Relaxed structures from a DFT study of one H2 molecule in borosilicate glass with four B to 15 Si (modelled as Si30B8O72)

They can include metastable forms, forms that only their symmetry keeps from distorting, and reference structures, such as a clean host or a free molecule. Many lattices were held, and may come from another functional. Learned potentials proposed many of the starting structures, and made any amorphous part.

A cell of the film with one added H2 (8 B, 2 H, 72 O and 30 Si atoms), relaxed in r2SCAN+rVV10:
112
Lattice="11.3768 0.2237 0.1267 0.2234 11.6565 -0.1698 0.1243 -0.1699 11.7415" pbc="T T T"
O 6.677 11.677 -0.069
O 10.633 2.8 0.171
O 10.166 5.365 0.485
Si 6.492 5.723 0.493
Si 9.31 6.73 0.475
Si 11.285 4.213 0.644
O 5.561 2.446 0.69
O 3.45 4.108 0.91
O 10.605 10.86 0.855
O 7.823 6.438 1.039
Si 6.382 1.149 1.239
O 10.004 7.82 1.444
Si 4.822 3.607 1.579
O 7.854 1.602 1.72
O 5.823 4.869 1.697
O 0.41 3.803 2.05
Si 10.911 11.094 2.421
O 1.044 11.399 2.445
O 5.566 0.542 2.512
O 2.899 0.817 2.558
B 2.35 11.415 2.799
Si 9.821 8.38 2.947
O 4.477 2.897 2.992
Si 8.662 1.773 3.112
O 9.55 3.123 3.098
O 9.634 0.483 3.25
Si 4.319 1.285 3.212
O 8.277 8.842 3.19
O 10.766 9.665 3.159
Si 11.038 3.59 3.54
O 2.971 10.45 3.561
O 10.207 7.225 3.998
O 0.386 2.15 4.196
O 6.841 6.907 4.269
O 7.617 1.953 4.353
O 6.878 4.25 4.48
Si 7.382 8.428 4.467
O 10.998 4.822 4.566
O 6.167 9.461 4.699
O 4.307 1.045 4.808
B 2.719 10.02 4.836
B 7.063 3.01 5.035
Si 10.217 6.104 5.151
Si 7.16 5.657 5.253
O 1.449 9.802 5.26
B 3.318 1.628 5.546
O 8.741 5.627 5.606
O 2.131 0.967 5.709
Si 0.587 1.497 5.659
O 3.733 9.766 5.706
O 8.329 8.398 5.793
O 11.058 0.403 6.045
O 3.46 2.905 6.016
Si 5.287 9.665 6.054
O 6.682 2.854 6.343
Si 0.4 10.385 6.325
O 11.001 6.653 6.448
O 10.591 9.539 6.538
O 6.292 5.859 6.61
O 0.295 2.604 6.791
O 5.777 10.988 6.853
O 3.712 6.544 7.006
O 5.549 8.38 7.018
Si 9.087 9.189 6.97
H 2.056 8.144 7.15
O 8.366 10.606 7.178
B 3.853 3.14 7.298
O 9.07 2.835 7.359
Si 5.272 6.834 7.409
B 3.01 5.471 7.47
Si 7.498 2.604 7.705
O 1.675 5.471 7.66
O 3.738 4.366 7.833
H 1.689 8.238 7.787
O 0.996 10.625 7.807
Si 7.052 11.247 7.825
Si 11.511 6.118 7.889
Si 10.518 3.224 7.974
O 4.317 2.094 8.052
O 7.165 1.134 8.248
O 10.631 4.806 8.285
O 9.026 8.308 8.327
O 7.056 3.642 8.873
O 2.296 0.782 9.041
O 5.418 6.626 9.009
O 11.299 7.256 9.027
Si 1.882 10.981 9.096
O 10.734 2.385 9.331
O 3.09 9.942 9.322
O 6.762 10.544 9.251
Si 3.648 1.571 9.429
Si 10.009 8.071 9.595
O 4.708 0.636 10.174
B 7.496 3.663 10.167
B 3.844 9.245 10.217
O 10.386 9.501 10.244
O 3.227 2.792 10.357
Si 4.551 6.629 10.384
O 3.589 7.925 10.387
O 0.97 10.969 10.433
O 3.521 5.39 10.458
Si 5.835 11.045 10.469
O 8.445 2.779 10.609
Si 9.884 2.06 10.671
O 9.303 7.152 10.719
O 9.665 0.463 10.768
O 4.873 9.823 10.915
O 6.966 4.578 11.003
Si 10.826 10.856 11.002
Si 2.899 4.106 11.197
O 1.301 4.253 11.36
O 5.553 6.628 11.655

A cell of the film with one added H2 (8 B, 2 H, 72 O and 30 Si atoms), relaxed in r2SCAN+rVV10:
112
Lattice="11.3768 0.2237 0.1267 0.2234 11.6565 -0.1698 0.1243 -0.1699 11.7415" pbc="T T T"
O 10.664 2.844 0.102
O 10.166 5.402 0.425
Si 6.506 5.724 0.402
Si 9.309 6.764 0.366
O 5.581 2.455 0.574
Si 11.297 4.263 0.585
O 3.483 4.114 0.775
O 10.648 10.893 0.763
O 7.822 6.475 0.931
H 1.863 7.313 0.967
Si 6.394 1.155 1.122
O 9.975 7.883 1.319
Si 4.84 3.61 1.466
O 7.865 1.598 1.612
O 5.851 4.862 1.608
H 1.79 7.118 1.683
O 0.416 3.847 1.994
Si 10.913 11.107 2.34
O 5.573 0.544 2.389
O 1.045 11.4 2.401
O 2.905 0.803 2.458
B 2.36 11.406 2.719
Si 9.784 8.403 2.835
O 4.473 2.894 2.869
Si 8.66 1.786 3.009
O 9.553 3.132 2.987
Si 4.328 1.283 3.097
O 8.243 8.872 3.084
O 10.739 9.676 3.07
O 9.63 0.495 3.163
Si 11.025 3.607 3.466
O 2.99 10.441 3.474
O 10.148 7.213 3.858
O 0.371 2.166 4.124
O 7.605 1.992 4.239
O 6.798 6.94 4.159
O 6.828 4.281 4.375
Si 7.349 8.457 4.361
O 10.945 4.827 4.504
O 6.142 9.498 4.601
O 4.328 1.059 4.696
B 2.715 10.005 4.742
B 7.058 3.047 4.929
Si 10.155 6.125 5.044
O 1.437 9.769 5.138
Si 7.1 5.691 5.151
B 3.34 1.645 5.432
O 8.681 5.655 5.513
O 2.155 0.982 5.599
Si 0.61 1.511 5.582
O 3.713 9.778 5.636
O 8.301 8.415 5.684
O 3.476 2.927 5.889
O 11.099 0.411 5.995
Si 5.275 9.71 5.963
O 6.725 2.9 6.25
Si 0.405 10.36 6.215
O 10.942 6.707 6.325
O 10.557 9.56 6.402
O 6.213 5.905 6.494
O 0.34 2.623 6.715
O 5.754 11.053 6.737
O 5.573 8.446 6.945
Si 9.059 9.215 6.855
O 3.663 6.692 6.993
O 8.337 10.633 7.053
B 3.832 3.202 7.173
O 9.116 2.826 7.273
Si 5.252 6.907 7.335
B 2.987 5.565 7.353
O 1.647 5.533 7.496
Si 7.538 2.632 7.608
O 3.73 4.453 7.654
O 1.03 10.488 7.697
Si 7.034 11.288 7.709
Si 11.486 6.175 7.754
Si 10.554 3.26 7.883
O 4.274 2.175 7.967
O 7.163 1.169 8.147
O 10.628 4.852 8.161
O 9.01 8.353 8.226
O 7.114 3.677 8.776
O 2.301 0.724 8.877
O 5.435 6.674 8.929
O 11.307 7.33 8.88
Si 1.915 10.911 8.966
O 6.731 10.575 9.126
O 3.141 9.892 9.182
Si 3.6 1.58 9.31
O 10.79 2.461 9.261
Si 10.008 8.108 9.483
O 4.679 0.667 10.066
B 7.54 3.682 10.075
B 3.864 9.232 10.13
O 3.102 2.771 10.247
O 10.364 9.527 10.163
O 3.539 5.369 10.314
Si 4.554 6.625 10.295
O 1.02 10.911 10.317
O 3.594 7.922 10.35
Si 5.816 11.076 10.352
O 8.483 2.792 10.516
Si 9.937 2.102 10.589
O 9.328 7.15 10.593
O 9.746 0.501 10.667
O 4.876 9.844 10.823
O 7 4.586 10.915
Si 10.866 10.869 10.908
Si 2.888 4.115 11.085
O 1.306 4.328 11.304
O 6.805 11.529 11.541
O 5.541 6.605 11.574

A cell of the film with one added H2 (8 B, 2 H, 72 O and 30 Si atoms), relaxed in r2SCAN+rVV10:
112
Lattice="11.7856 0.0793 0.0335 0.0795 11.3864 0.1625 0.0335 0.163 11.7142" pbc="T T T"
Si 0.349 0.472 0.074
Si 5.608 4.137 0.246
O 5.366 9.314 0.16
O 5.999 0.409 0.529
O 9.24 3.179 0.57
O 7.639 7.168 0.811
Si 8.58 8.448 1.16
Si 6.13 10.262 1.202
O 7.666 9.775 1.258
O 0.608 0.7 1.65
B 9.723 3.334 1.832
O 5.793 3.766 1.815
H 4.435 6.962 2.016
O 1.507 5.78 2.148
H 5.119 6.955 2.314
O 10.471 2.348 2.386
O 11.749 7.635 2.372
O 1.197 3.187 2.487
O 9.486 4.505 2.498
O 9.232 8.275 2.624
O 5.383 10.133 2.631
Si 0.215 1.901 2.653
B 1.164 6.994 2.685
O 3.578 4.309 2.97
Si 1.988 4.5 3.019
Si 5.087 3.818 3.261
Si 10.497 7.679 3.394
O 1.968 7.596 3.595
B 10.068 4.881 3.689
O 5.025 2.375 4.006
O 10.188 6.2 3.952
O 0.338 1.265 4.126
Si 5.223 9.554 4.117
O 2.95 0.811 4.183
O 5.908 4.787 4.265
O 6.171 8.255 4.319
O 1.365 10.133 4.326
O 10.543 3.959 4.582
O 1.595 4.836 4.556
O 3.738 9.131 4.557
Si 1.487 0.268 4.653
O 10.899 8.536 4.719
Si 2.171 8.769 4.679
Si 3.928 1.792 5.043
O 5.688 10.679 5.194
O 8.472 8.914 5.356
Si 7.18 7.982 5.55
O 7.504 6.399 5.575
O 3.075 2.986 5.705
Si 6.59 5.06 5.71
Si 2.011 4.163 5.97
Si 9.95 8.833 5.996
O 7.641 3.903 6.109
O 1.767 8.223 6.148
O 1.46 0.388 6.243
Si 10.863 4.044 6.179
O 4.568 0.97 6.289
B 5.017 11.05 6.335
O 0.604 3.559 6.539
O 10.716 5.59 6.615
O 5.417 5.259 6.815
O 10.408 10.166 6.766
O 9.757 3.119 6.926
O 2.753 5.251 6.906
B 8.389 3.224 7.036
O 6.585 8.373 6.996
O 9.898 7.705 7.148
O 4.657 10.15 7.301
B 9.894 6.367 7.353
O 4.148 7.509 7.406
Si 4.104 5.877 7.544
B 1.504 8.434 7.476
Si 5.216 8.689 7.756
Si 1.276 11.289 7.893
O 1.375 9.682 8.002
O 7.754 2.598 8.068
O 8.775 0.18 8.15
O 11.487 0.409 8.256
O 1.327 7.378 8.332
Si 10.278 10.81 8.254
O 9.117 5.827 8.36
O 2.332 0.558 8.649
Si 8.054 1.328 9.026
O 4.143 5.552 9.126
O 5.52 8.749 9.336
O 10.357 9.715 9.438
O 6.655 0.838 9.655
O 11.239 6.274 9.746
Si 9.827 5.519 9.789
Si 0.815 7.023 9.839
O 10.156 3.949 9.926
Si 3.029 11.541 10.242
O 9.002 1.642 10.291
O 3.384 9.96 10.287
O 4.211 1.08 10.394
O 1.931 6.062 10.527
Si 3.553 5.976 10.579
Si 4.569 8.917 10.638
O 0.462 8.345 10.724
Si 5.713 1.371 10.866
Si 10.961 9.412 10.915
Si 9.977 2.725 10.951
O 8.929 6.065 10.99
O 4.007 7.464 11.015
O 5.907 2.952 11.106
O 1.844 0.482 11.182
O 11.398 2.03 11.264
O 6.73 5.401 11.534
O 4.152 4.896 11.635
B 7.779 6.25 11.693
O 11.394 10.772 11.67
O 9.774 8.748 11.771

A cell of the film with one added H2 (8 B, 2 H, 72 O and 30 Si atoms), relaxed in r2SCAN+rVV10:
112
Lattice="11.7856 0.0793 0.0335 0.0795 11.3864 0.1625 0.0335 0.163 11.7142" pbc="T T T"
Si 0.345 0.479 0.062
Si 5.612 4.145 0.246
O 5.984 0.416 0.539
O 9.238 3.19 0.583
O 7.62 7.181 0.807
H 2.186 9.111 0.987
Si 8.567 8.454 1.169
Si 6.12 10.266 1.201
O 7.656 9.783 1.285
O 0.626 0.703 1.634
H 2.485 9.464 1.573
B 9.738 3.352 1.839
O 5.795 3.781 1.815
O 1.475 5.773 2.155
O 10.506 2.375 2.38
O 11.752 7.659 2.372
O 1.247 3.173 2.486
O 9.495 4.518 2.512
Si 0.243 1.903 2.642
O 9.223 8.26 2.627
O 5.344 10.113 2.613
B 1.149 6.988 2.7
O 3.593 4.374 2.978
Si 1.996 4.508 3.024
Si 5.088 3.834 3.261
Si 10.5 7.687 3.396
O 1.939 7.548 3.647
B 10.078 4.888 3.704
O 5 2.382 3.983
O 10.219 6.206 3.964
O 0.348 1.255 4.113
Si 5.208 9.534 4.103
O 2.954 0.789 4.182
O 5.921 4.778 4.275
O 6.169 8.244 4.294
O 1.368 10.116 4.303
Si 1.487 0.249 4.64
O 10.534 3.961 4.6
O 1.586 4.818 4.56
O 3.729 9.095 4.552
O 10.891 8.555 4.717
Si 2.159 8.751 4.692
Si 3.923 1.785 5.032
O 5.674 10.665 5.173
O 8.463 8.92 5.351
Si 7.175 7.981 5.532
O 7.508 6.4 5.572
O 3.064 2.968 5.705
Si 6.595 5.061 5.719
Si 2.006 4.15 5.975
Si 9.94 8.842 5.995
O 7.644 3.908 6.128
O 1.447 0.354 6.23
Si 10.86 4.044 6.196
O 1.754 8.244 6.173
O 4.583 0.97 6.273
B 5.013 11.044 6.317
O 0.6 3.552 6.552
O 10.717 5.589 6.635
O 5.419 5.264 6.82
O 10.396 10.174 6.769
O 9.756 3.118 6.947
O 2.754 5.238 6.906
O 6.569 8.372 6.973
B 8.388 3.226 7.055
O 9.894 7.71 7.142
O 4.645 10.148 7.284
B 9.891 6.374 7.36
O 4.135 7.506 7.394
Si 4.099 5.876 7.544
B 1.497 8.443 7.502
Si 5.203 8.687 7.739
Si 1.272 11.291 7.892
O 1.365 9.686 8.039
O 7.749 2.602 8.085
O 8.773 0.186 8.164
O 11.485 0.417 8.256
O 1.328 7.38 8.35
Si 10.276 10.816 8.258
O 9.112 5.845 8.371
O 2.343 0.572 8.622
Si 8.047 1.33 9.041
O 4.134 5.562 9.128
O 5.515 8.746 9.316
O 10.357 9.717 9.44
O 6.647 0.835 9.666
Si 9.822 5.526 9.797
O 11.242 6.265 9.756
O 10.132 3.952 9.93
Si 0.811 7.024 9.855
Si 2.949 0.169 10.059
O 8.987 1.644 10.312
O 3.393 9.975 10.265
O 4.203 1.096 10.397
O 1.932 6.071 10.548
Si 3.554 5.989 10.584
Si 4.573 8.927 10.622
O 0.449 8.345 10.74
Si 5.706 1.377 10.873
Si 10.95 9.418 10.922
Si 9.964 2.732 10.962
O 8.935 6.083 11.003
O 4.01 7.478 11.016
O 1.827 0.494 11.141
O 5.906 2.957 11.11
O 11.387 2.039 11.265
O 6.736 5.403 11.526
O 4.158 4.91 11.638
B 7.776 6.262 11.693
O 11.386 10.779 11.671
O 9.757 8.765 11.777
O 5.42 9.488 11.845

A cell of the film with one added H2 (8 B, 2 H, 72 O and 30 Si atoms), relaxed in r2SCAN+rVV10:
112
Lattice="11.7856 0.0793 0.0335 0.0795 11.3864 0.1625 0.0335 0.163 11.7142" pbc="T T T"
Si 0.333 0.467 0.067
Si 5.598 4.131 0.246
O 5.361 9.313 0.163
O 6.019 0.4 0.522
O 9.24 3.193 0.576
O 7.618 7.155 0.809
H 3.312 1.926 1.196
Si 8.567 8.426 1.168
Si 6.129 10.257 1.206
O 7.659 9.756 1.279
O 0.623 0.713 1.634
H 3.781 1.543 1.632
B 9.735 3.349 1.834
O 5.793 3.787 1.819
O 1.478 5.787 2.154
O 10.492 2.365 2.377
O 11.757 7.675 2.373
O 1.219 3.196 2.49
O 9.501 4.517 2.506
Si 0.233 1.911 2.643
O 9.22 8.24 2.629
O 5.367 10.144 2.63
B 1.162 7.01 2.684
O 3.586 4.374 2.982
Si 1.989 4.52 3.026
Si 5.083 3.84 3.263
Si 10.505 7.684 3.396
O 1.977 7.596 3.595
B 10.09 4.883 3.697
O 5.004 2.391 3.996
O 10.243 6.199 3.958
O 0.349 1.268 4.114
Si 5.219 9.561 4.118
O 2.958 0.8 4.199
O 5.916 4.79 4.273
O 6.166 8.26 4.307
O 1.365 10.132 4.321
O 10.541 3.954 4.594
O 1.588 4.838 4.564
O 3.738 9.134 4.567
Si 1.487 0.266 4.651
O 10.887 8.553 4.719
Si 2.171 8.769 4.681
Si 3.926 1.797 5.047
O 5.69 10.684 5.194
O 8.461 8.933 5.358
Si 7.174 7.991 5.541
O 7.51 6.41 5.568
O 3.067 2.985 5.71
Si 6.596 5.072 5.715
Si 2.007 4.166 5.977
Si 9.939 8.844 5.998
O 7.647 3.918 6.12
O 1.759 8.22 6.147
O 1.438 0.386 6.24
Si 10.862 4.047 6.19
O 4.583 0.983 6.29
B 5.023 11.059 6.337
O 0.603 3.564 6.553
O 10.713 5.594 6.622
O 5.423 5.278 6.819
O 10.401 10.172 6.776
O 9.757 3.122 6.94
O 2.757 5.253 6.908
B 8.389 3.233 7.047
O 6.573 8.373 6.988
O 9.887 7.709 7.143
O 4.66 10.161 7.304
B 9.887 6.373 7.353
O 4.137 7.518 7.414
Si 4.104 5.885 7.548
B 1.497 8.43 7.475
Si 5.21 8.695 7.757
Si 1.272 11.285 7.892
O 1.371 9.679 8.001
O 7.747 2.607 8.073
O 8.775 0.192 8.158
O 11.489 0.405 8.272
O 1.314 7.376 8.331
Si 10.274 10.814 8.265
O 9.111 5.835 8.362
O 2.345 0.55 8.631
Si 8.042 1.335 9.03
O 4.14 5.554 9.129
O 5.519 8.75 9.336
O 10.341 9.718 9.45
O 6.639 0.839 9.645
Si 9.82 5.519 9.79
O 11.235 6.269 9.754
Si 0.807 7.026 9.841
O 10.143 3.947 9.923
Si 3.022 11.526 10.231
O 8.974 1.65 10.307
O 3.376 9.944 10.284
O 4.203 1.058 10.402
O 1.93 6.073 10.53
Si 3.55 5.976 10.583
Si 4.569 8.911 10.64
O 0.449 8.348 10.725
Si 5.705 1.362 10.866
Si 10.944 9.409 10.927
Si 9.962 2.729 10.955
O 8.921 6.064 10.991
O 4.02 7.456 11.029
O 1.813 0.462 11.146
O 5.89 2.942 11.113
O 11.38 2.024 11.258
O 6.72 5.39 11.514
O 4.14 4.888 11.637
B 7.765 6.241 11.686
O 11.368 10.766 11.693
O 9.76 8.734 11.778

A cell of the film with one added H2 (8 B, 2 H, 72 O and 30 Si atoms), relaxed in r2SCAN+rVV10:
112
Lattice="11.7856 0.0793 0.0335 0.0795 11.3864 0.1625 0.0335 0.163 11.7142" pbc="T T T"
Si 0.335 0.466 0.069
Si 5.604 4.129 0.246
O 5.386 9.327 0.154
O 6.017 0.413 0.539
O 9.244 3.192 0.582
O 7.618 7.164 0.81
Si 8.57 8.433 1.171
Si 6.138 10.266 1.212
O 7.67 9.769 1.285
O 0.632 0.709 1.635
B 9.743 3.353 1.838
O 5.79 3.766 1.816
O 1.478 5.777 2.157
O 10.51 2.375 2.378
O 11.758 7.666 2.374
O 1.248 3.18 2.494
O 9.502 4.518 2.511
Si 0.247 1.907 2.645
O 9.224 8.243 2.63
O 5.371 10.133 2.63
B 1.163 7.002 2.685
O 3.596 4.376 2.983
Si 1.999 4.514 3.029
Si 5.091 3.835 3.264
Si 10.507 7.684 3.399
O 1.981 7.591 3.591
B 10.087 4.885 3.704
O 5.006 2.389 3.999
O 10.238 6.201 3.966
O 0.35 1.26 4.115
Si 5.224 9.553 4.119
O 2.958 0.8 4.195
O 5.929 4.785 4.269
O 6.173 8.254 4.308
O 1.371 10.126 4.329
O 10.537 3.955 4.6
O 1.595 4.833 4.566
O 3.743 9.124 4.569
Si 1.49 0.262 4.654
O 10.893 8.555 4.719
Si 2.176 8.761 4.682
Si 3.927 1.794 5.047
O 5.694 10.678 5.193
O 8.468 8.928 5.36
Si 7.181 7.986 5.542
O 7.516 6.405 5.571
O 3.069 2.98 5.717
Si 6.6 5.069 5.715
Si 2.01 4.162 5.981
Si 9.946 8.846 5.999
O 7.647 3.914 6.125
O 1.763 8.205 6.145
O 1.445 0.388 6.243
Si 10.862 4.046 6.195
O 4.586 0.977 6.288
B 5.028 11.054 6.335
O 0.603 3.56 6.551
O 10.718 5.593 6.63
O 5.423 5.276 6.815
O 10.402 10.177 6.775
O 9.758 3.123 6.949
O 2.759 5.251 6.911
O 6.579 8.368 6.987
B 8.389 3.232 7.054
O 9.901 7.713 7.147
O 4.665 10.157 7.303
B 9.898 6.377 7.362
O 4.141 7.517 7.414
Si 4.106 5.884 7.549
B 1.498 8.421 7.472
Si 5.216 8.692 7.756
Si 1.281 11.278 7.892
O 1.371 9.671 7.992
O 7.746 2.611 8.084
O 8.781 0.202 8.158
O 11.499 0.402 8.275
O 1.312 7.371 8.332
Si 10.278 10.819 8.264
O 9.125 5.846 8.376
O 2.363 0.526 8.632
Si 8.044 1.337 9.037
O 4.145 5.559 9.131
H 2.225 3.189 9.315
O 5.53 8.748 9.333
H 1.582 3.507 9.52
O 10.336 9.724 9.45
O 6.642 0.835 9.653
Si 9.83 5.523 9.803
O 11.249 6.266 9.778
Si 0.814 7.037 9.849
O 10.151 3.95 9.931
Si 3.028 11.512 10.239
O 8.976 1.653 10.313
O 3.387 9.932 10.291
O 4.201 1.053 10.423
O 1.945 6.104 10.547
Si 3.563 5.981 10.588
Si 4.59 8.908 10.643
O 0.451 8.365 10.722
Si 5.708 1.361 10.873
Si 10.94 9.417 10.927
Si 9.967 2.73 10.961
O 8.928 6.064 11.004
O 4.057 7.451 11.042
O 1.811 0.444 11.145
O 5.894 2.944 11.105
O 11.386 2.027 11.263
O 6.727 5.389 11.527
O 4.146 4.886 11.638
B 7.77 6.245 11.695
O 11.356 10.774 11.697
O 9.76 8.734 11.777

A cell of the film with one added H2 (8 B, 2 H, 72 O and 30 Si atoms), relaxed in r2SCAN+rVV10:
112
Lattice="11.7856 0.0793 0.0335 0.0795 11.3864 0.1625 0.0335 0.163 11.7142" pbc="T T T"
Si 0.374 0.533 0.083
Si 5.613 4.188 0.212
O 5.957 0.452 0.516
O 9.221 3.202 0.561
O 7.642 7.233 0.758
Si 8.583 8.508 1.123
Si 6.125 10.292 1.148
O 7.672 9.84 1.199
O 0.6 0.728 1.667
B 9.706 3.37 1.821
O 5.79 3.833 1.784
O 1.452 5.797 2.127
O 10.476 2.402 2.375
O 11.689 7.644 2.353
O 1.219 3.206 2.497
O 9.446 4.536 2.486
O 9.191 8.329 2.605
O 5.367 10.107 2.564
Si 0.211 1.941 2.66
B 1.108 7.011 2.661
O 3.577 4.407 2.945
Si 1.98 4.544 3.008
Si 5.076 3.874 3.225
Si 10.443 7.71 3.38
O 1.912 7.617 3.567
B 10.02 4.918 3.678
O 4.992 2.416 3.935
O 10.107 6.239 3.948
O 2.932 0.834 4.123
O 0.32 1.303 4.136
Si 5.195 9.551 4.058
O 5.907 4.812 4.249
O 6.143 8.256 4.285
O 1.336 10.165 4.274
O 1.586 4.882 4.546
O 3.704 9.137 4.488
Si 1.478 0.291 4.619
O 10.518 4 4.562
Si 2.134 8.797 4.638
O 10.86 8.563 4.702
Si 3.908 1.821 4.977
O 5.652 10.693 5.123
O 8.435 8.938 5.354
Si 7.14 8.007 5.533
O 3.051 3.005 5.649
O 7.473 6.426 5.589
Si 6.57 5.079 5.702
Si 1.988 4.175 5.948
Si 9.916 8.85 5.986
O 7.623 3.925 6.102
O 1.727 8.279 6.116
O 1.505 0.383 6.211
O 4.564 1.003 6.217
Si 10.844 4.067 6.158
B 4.974 11.073 6.254
O 0.583 3.563 6.505
O 10.707 5.611 6.606
O 5.386 5.26 6.796
O 10.393 10.178 6.753
O 9.742 3.14 6.906
O 2.724 5.232 6.921
B 8.375 3.246 7.025
O 6.516 8.421 6.962
O 9.867 7.719 7.135
O 4.564 10.174 7.204
B 9.876 6.381 7.341
O 4.089 7.516 7.297
Si 4.076 5.894 7.515
B 1.488 8.472 7.451
Si 5.117 8.718 7.675
Si 1.283 11.319 7.866
O 1.379 9.713 8.001
O 8.78 0.2 8.141
O 7.749 2.619 8.061
O 11.488 0.456 8.192
Si 10.289 10.843 8.231
O 9.104 5.833 8.349
O 1.318 7.408 8.297
O 2.31 0.604 8.644
Si 8.065 1.351 9.018
O 4.152 5.641 9.107
O 5.359 8.781 9.259
O 10.411 9.766 9.429
H 7.602 8.524 9.572
H 8.344 8.481 9.558
O 6.676 0.859 9.661
O 11.227 6.318 9.709
Si 9.827 5.543 9.776
Si 0.812 7.048 9.806
O 10.172 3.979 9.923
Si 2.938 0.236 10.078
O 4.229 1.138 10.325
O 9.024 1.667 10.272
O 3.318 10.032 10.34
O 1.92 6.072 10.486
Si 3.541 6.024 10.562
Si 4.501 8.966 10.617
O 0.485 8.362 10.71
Si 5.716 1.416 10.845
Si 9.977 2.758 10.949
Si 11.007 9.455 10.907
O 8.946 6.084 10.992
O 3.953 7.517 11.036
O 5.92 2.996 11.084
O 1.881 0.637 11.202
O 11.395 2.075 11.284
O 6.725 5.462 11.497
O 4.153 4.937 11.602
O 11.477 10.808 11.646
B 7.783 6.3 11.663
O 9.814 8.813 11.773
O 5.433 9.516 11.783

A cell of the film with one added H2 (8 B, 2 H, 72 O and 30 Si atoms), relaxed in r2SCAN+rVV10:
112
Lattice="11.7856 0.0793 0.0335 0.0795 11.3864 0.1625 0.0335 0.163 11.7142" pbc="T T T"
Si 0.326 0.426 0.134
O 5.35 9.281 0.216
Si 5.588 4.094 0.304
O 5.984 0.373 0.592
O 9.21 3.128 0.636
O 7.609 7.127 0.87
Si 8.553 8.403 1.225
O 7.644 9.734 1.328
Si 6.111 10.226 1.264
O 0.603 0.661 1.706
B 9.701 3.292 1.894
O 5.769 3.727 1.874
O 1.464 5.738 2.212
O 10.475 2.321 2.438
O 11.73 7.613 2.436
O 1.209 3.14 2.554
O 9.449 4.455 2.568
Si 0.213 1.864 2.709
B 1.139 6.958 2.745
O 9.205 8.225 2.687
O 5.353 10.095 2.688
O 3.569 4.318 3.037
Si 1.973 4.471 3.084
Si 5.068 3.789 3.321
Si 10.475 7.637 3.456
O 1.953 7.553 3.652
B 10.043 4.834 3.752
O 10.181 6.153 4.004
O 4.987 2.341 4.056
O 2.928 0.763 4.247
O 0.317 1.222 4.182
Si 5.197 9.516 4.175
O 5.9 4.742 4.328
O 6.142 8.214 4.369
O 1.338 10.089 4.383
O 10.515 3.914 4.648
O 1.571 4.799 4.62
O 3.713 9.094 4.621
Si 1.463 0.223 4.712
H 7.887 1.078 4.654
H 8.624 1.193 4.695
Si 2.148 8.726 4.739
O 10.869 8.491 4.786
Si 3.899 1.753 5.1
O 5.666 10.642 5.25
O 8.441 8.887 5.411
O 7.487 6.366 5.628
Si 7.154 7.948 5.6
O 3.043 2.943 5.765
Si 6.575 5.027 5.772
Si 1.986 4.126 6.034
Si 9.916 8.795 6.058
O 7.625 3.877 6.184
Si 10.837 4.009 6.245
O 1.741 8.179 6.206
O 1.431 0.345 6.301
O 4.552 0.937 6.344
B 4.998 11.015 6.392
O 0.579 3.53 6.607
O 10.68 5.557 6.674
O 10.386 10.123 6.83
O 5.399 5.233 6.873
O 9.738 3.08 6.997
O 2.736 5.211 6.968
O 6.556 8.333 7.047
B 8.368 3.185 7.103
O 9.849 7.666 7.21
B 9.858 6.329 7.417
O 4.638 10.117 7.36
O 4.119 7.475 7.469
B 1.481 8.391 7.535
Si 4.084 5.843 7.606
Si 5.191 8.653 7.813
Si 1.256 11.246 7.953
O 7.73 2.555 8.13
O 1.361 9.64 8.062
O 11.468 0.363 8.321
Si 10.257 10.768 8.318
O 9.092 5.785 8.43
O 1.297 7.336 8.39
O 8.834 11.524 8.374
O 2.317 0.516 8.703
Si 8.03 1.284 9.087
O 4.125 5.517 9.187
O 5.5 8.71 9.392
O 10.333 9.674 9.504
O 6.63 0.793 9.715
O 11.22 6.228 9.812
Si 9.807 5.475 9.857
Si 0.792 6.984 9.9
O 10.133 3.905 9.995
O 3.363 9.914 10.343
Si 3.007 11.495 10.298
O 8.976 1.598 10.353
O 4.188 1.032 10.462
Si 3.537 5.94 10.642
O 1.916 6.032 10.589
Si 4.554 8.877 10.697
O 0.437 8.305 10.786
Si 5.691 1.328 10.927
Si 9.951 2.68 11.017
Si 10.934 9.37 10.982
O 8.913 6.023 11.062
O 4.002 7.423 11.086
O 1.814 0.429 11.229
O 5.882 2.91 11.163
O 11.372 1.984 11.327
O 6.712 5.356 11.59
O 4.132 4.856 11.695
O 11.364 10.727 11.743
B 7.757 6.207 11.756
O 9.747 8.703 11.835
